Relaxed crystal structures

MgHfBi (I4/mmm), relaxed in r2SCAN:
{"group": "I4/mmm", "cell": {"a": 4.376, "c": 30.148}, "sites": [["Hf", "4c", 0, 0.5, 0], ["Hf", "4d", 0, 0.5, 0.25], ["Mg", "4e", 0, 0, 0.0768], ["Bi", "4e", 0, 0, 0.1755], ["Mg", "4e", 0, 0, 0.3258], ["Bi", "4e", 0, 0, 0.4261]]}

MgHfBi (P4/nmm), relaxed in r2SCAN:
{"group": "P4/nmm", "origin": 2, "cell": {"a": 4.375, "c": 30.157}, "sites": [["Hf", "4f", 0.75, 0.25, 0.1249], ["Hf", "4f", 0.75, 0.25, 0.375], ["Mg", "2c", 0.25, 0.25, 0.0486], ["Bi", "2c", 0.25, 0.25, 0.1994], ["Mg", "2c", 0.25, 0.25, 0.2981], ["Mg", "2c", 0.25, 0.25, 0.4513], ["Bi", "2c", 0.25, 0.25, 0.551], ["Bi", "2c", 0.25, 0.25, 0.699], ["Mg", "2c", 0.25, 0.25, 0.7993], ["Bi", "2c", 0.25, 0.25, 0.9495]]}
